Relaxed structures: Zn0.1875Cd0.8125Se/Cd0.5625Mg0.4375Se on Zn0.125Cd0.875Se(001)

Each layer is strained to the substrate's lattice, and an alloy is one quasirandom cell.

A superlattice of the two layers (Cd33Mg11Se48Zn4), relaxed in r2SCAN:
96
Lattice="8.5659 0 0 0 8.5659 0 0 0 35.9448" pbc="T T T"
Cd 4.286 4.296 0.746
Cd 8.559 4.293 0.653
Zn 8.554 8.553 0.683
Cd 4.283 8.555 0.756
Se 1.996 8.563 2.124
Se 6.562 8.557 2.142
Se 2.106 4.284 2.227
Se 6.457 4.29 2.242
Cd 2.053 2.111 3.727
Cd 6.509 2.112 3.733
Cd 2.053 6.454 3.731
Cd 6.511 6.453 3.75
Se 4.279 2.134 5.153
Se 4.277 6.434 5.159
Se 0 2.141 5.405
Se 0.005 6.426 5.412
Zn 0.001 0.003 6.7
Cd 4.282 0.003 6.696
Zn 0.001 4.282 6.709
Cd 4.281 4.282 6.693
Se 2.026 0.002 8.087
Se 6.539 0.001 8.085
Se 2.021 4.284 8.116
Se 6.545 4.284 8.113
Cd 2.064 2.127 9.654
Cd 6.502 2.127 9.653
Cd 2.064 6.442 9.655
Cd 6.502 6.442 9.655
Se 4.283 2.142 11.092
Se 4.283 6.426 11.095
Se 0 2.031 11.308
Se 0 6.541 11.312
Cd 4.281 0.003 12.647
Cd 4.28 4.282 12.64
Zn 0.002 0.005 12.722
Cd 0.002 4.284 12.713
Se 2.052 0.004 14.11
Se 6.514 0.008 14.103
Se 2.165 4.281 14.218
Se 6.4 4.279 14.211
Cd 2.141 2.108 15.722
Cd 6.425 2.109 15.718
Cd 2.141 6.459 15.714
Cd 6.423 6.46 15.697
Se 8.564 2.129 17.27
Se 4.285 2.16 17.282
Se 4.289 6.399 17.265
Se 8.558 6.442 17.252
Mg 4.293 4.286 18.73
Cd 8.552 4.292 18.791
Cd 4.294 8.556 18.8
Cd 8.555 8.562 18.827
Se 2.208 4.343 20.232
Se 6.353 4.281 20.274
Se 2.148 8.522 20.351
Se 6.419 8.561 20.388
Mg 6.421 2.171 21.742
Cd 2.155 2.187 21.778
Mg 2.147 6.395 21.771
Mg 6.416 6.387 21.751
Se 8.504 2.204 23.238
Se 4.287 6.355 23.189
Se 8.559 6.35 23.174
Se 4.356 2.201 23.256
Mg 4.301 4.298 24.721
Mg 8.55 4.297 24.719
Cd 4.306 8.542 24.687
Cd 8.546 8.541 24.683
Se 2.144 4.284 26.104
Se 6.425 4.35 26.163
Se 2.146 8.562 26.211
Se 6.423 8.511 26.274
Cd 2.16 2.175 27.709
Cd 6.41 2.182 27.694
Cd 2.161 6.388 27.721
Mg 6.41 6.393 27.711
Se 8.564 2.163 29.229
Se 4.344 6.336 29.227
Se 8.51 6.403 29.167
Se 4.288 2.217 29.285
Cd 4.305 8.542 30.7
Cd 8.546 8.546 30.715
Mg 4.298 4.297 30.793
Cd 8.545 4.305 30.778
Se 2.145 8.5 32.223
Se 2.178 4.349 32.253
Se 6.381 4.288 32.317
Se 6.421 8.559 32.291
Cd 2.128 2.126 33.706
Mg 6.435 2.125 33.71
Mg 2.126 6.442 33.74
Mg 6.431 6.44 33.732
Se 4.279 6.428 35.123
Se 8.515 2.023 35.213
Se 4.334 2.14 35.165
Se 8.561 6.54 35.175
